Relaxed crystal structures

InTa7O19 (P-6c2), relaxed in HSE06:
{"group": "P-6c2", "cell": {"a": 6.179, "c": 19.99}, "sites": [["In", "2a", 0, 0, 0], ["Ta", "2c", "1/3", "2/3", 0], ["Ta", "12l", 0.0268, 0.3326, 0.1558], ["O", "4g", 0, 0, 0.1376], ["O", "4h", "1/3", "2/3", 0.1619], ["O", "6k", 0.0482, 0.3031, 0.25], ["O", "12l", 0.0994, 0.3672, 0.0552], ["O", "12l", 0.4209, 0.0873, 0.6528]]}
